Relaxed structures: LiZn2GaS4

Biaxial strain was applied to LiZn2GaS4 in the (100) plane. Positive strain is tensile. Indices refer to the conventional cell of the ordered crystal (I-42m). On the tetragonal axes of the simpler crystal in which Li and Ga aren't told apart, (100) is of the type {110}. The atoms and the rest of the lattice relaxed, so that the only stress is the imposed one.

LiZn2GaS4 (I-42m), relaxed in HSE06 (VASP):
{"group": "I-42m", "cell": {"a": 5.478, "c": 10.612}, "sites": [["Ga", "2b", 0, 0, 0.5], ["Li", "2a", 0, 0, 0], ["S", "8i", 0.2407, 0.2407, 0.6242], ["Zn", "4d", 0, 0.5, 0.25]]}

LiZn2GaS4 (I-42m), relaxed in PBEsol (Quantum ESPRESSO):
{"group": "I-42m", "cell": {"a": 5.419, "c": 10.523}, "sites": [["Ga", "2b", 0, 0, 0.5], ["Li", "2a", 0, 0, 0], ["S", "8i", 0.2428, 0.2428, 0.6251], ["Zn", "4d", 0, 0.5, 0.25]]}

LiZn2GaS4 (I-42m), -0.8% biaxial strain in the (100) plane, relaxed in HSE06 (VASP):
{"group": "I222", "cell": {"a": 5.435, "b": 5.525, "c": 10.527}, "sites": [["Ga", "2c", 0, 0, 0.5], ["Li", "2a", 0, 0, 0], ["S", "8k", 0.2416, 0.2404, 0.3759], ["Zn", "4j", 0, 0.5, 0.2507]]}

LiZn2GaS4 (I-42m), -0.8% biaxial strain in the (100) plane, relaxed in PBEsol (Quantum ESPRESSO):
{"group": "I222", "cell": {"a": 5.375, "b": 5.47, "c": 10.439}, "sites": [["Ga", "2c", 0, 0, 0.5], ["Li", "2a", 0, 0, 0], ["S", "8k", 0.2438, 0.2424, 0.375], ["Zn", "4j", 0, 0.5, 0.2508]]}

LiZn2GaS4 (I-42m), -0.8% biaxial strain in the (100) plane, relaxed in r2SCAN (VASP):
{"group": "I222", "cell": {"a": 5.408, "b": 5.501, "c": 10.502}, "sites": [["Ga", "2c", 0, 0, 0.5], ["Li", "2a", 0, 0, 0], ["S", "8k", 0.2422, 0.241, 0.3752], ["Zn", "4j", 0, 0.5, 0.2508]]}

LiZn2GaS4 (I-42m), -1.6% biaxial strain in the (100) plane, relaxed in HSE06 (VASP):
{"group": "I222", "cell": {"a": 5.391, "b": 5.573, "c": 10.442}, "sites": [["Ga", "2c", 0, 0, 0.5], ["Li", "2a", 0, 0, 0], ["S", "8k", 0.2425, 0.2401, 0.376], ["Zn", "4j", 0, 0.5, 0.2514]]}

LiZn2GaS4 (I-42m), -1.6% biaxial strain in the (100) plane, relaxed in PBEsol (Quantum ESPRESSO):
{"group": "I222", "cell": {"a": 5.332, "b": 5.52, "c": 10.355}, "sites": [["Ga", "2c", 0, 0, 0.5], ["Li", "2a", 0, 0, 0], ["S", "8k", 0.2448, 0.242, 0.3751], ["Zn", "4j", 0, 0.5, 0.2517]]}

LiZn2GaS4 (I-42m), -1.6% biaxial strain in the (100) plane, relaxed in r2SCAN (VASP):
{"group": "I222", "cell": {"a": 5.364, "b": 5.551, "c": 10.417}, "sites": [["Ga", "2c", 0, 0, 0.5], ["Li", "2a", 0, 0, 0], ["S", "8k", 0.243, 0.2407, 0.3753], ["Zn", "4j", 0, 0.5, 0.2514]]}

LiZn2GaS4 (I-42m), -2.4% biaxial strain in the (100) plane, relaxed in HSE06 (VASP):
{"group": "I222", "cell": {"a": 5.347, "b": 5.621, "c": 10.358}, "sites": [["Ga", "2c", 0, 0, 0.5], ["Li", "2a", 0, 0, 0], ["S", "8k", 0.2435, 0.2398, 0.3761], ["Zn", "4j", 0, 0.5, 0.2523]]}

LiZn2GaS4 (I-42m), -2.4% biaxial strain in the (100) plane, relaxed in PBEsol (Quantum ESPRESSO):
{"group": "I222", "cell": {"a": 5.289, "b": 5.57, "c": 10.271}, "sites": [["Ga", "2c", 0, 0, 0.5], ["Li", "2a", 0, 0, 0], ["S", "8k", 0.2458, 0.2415, 0.3753], ["Zn", "4j", 0, 0.5, 0.2527]]}

LiZn2GaS4 (I-42m), -2.4% biaxial strain in the (100) plane, relaxed in r2SCAN (VASP):
{"group": "I222", "cell": {"a": 5.32, "b": 5.598, "c": 10.332}, "sites": [["Ga", "2c", 0, 0, 0.5], ["Li", "2a", 0, 0, 0], ["S", "8k", 0.244, 0.2404, 0.3754], ["Zn", "4j", 0, 0.5, 0.2522]]}

LiZn2GaS4 (I-42m), -2.4% biaxial strain in the (100) plane, other dimensions held, relaxed in HSE06 (VASP):
{"group": "I222", "cell": {"a": 5.347, "b": 5.479, "c": 10.358}, "sites": [["Ga", "2c", 0, 0, 0.5], ["Li", "2a", 0, 0, 0], ["S", "8k", 0.2444, 0.2425, 0.3766], ["Zn", "4j", 0, 0.5, 0.2512]]}

LiZn2GaS4 (I-42m), -2.4% biaxial strain in the (100) plane, other dimensions held, relaxed in PBEsol (Quantum ESPRESSO):
{"group": "I222", "cell": {"a": 5.289, "b": 5.419, "c": 10.271}, "sites": [["Ga", "2c", 0, 0, 0.5], ["Li", "2a", 0, 0, 0], ["S", "8k", 0.2468, 0.2445, 0.3758], ["Zn", "4j", 0, 0.5, 0.2514]]}

LiZn2GaS4 (I-42m), -2.4% biaxial strain in the (100) plane, other dimensions held, relaxed in r2SCAN (VASP):
{"group": "I222", "cell": {"a": 5.32, "b": 5.451, "c": 10.332}, "sites": [["Ga", "2c", 0, 0, 0.5], ["Li", "2a", 0, 0, 0], ["S", "8k", 0.2453, 0.2432, 0.376], ["Zn", "4j", 0, 0.5, 0.2513]]}
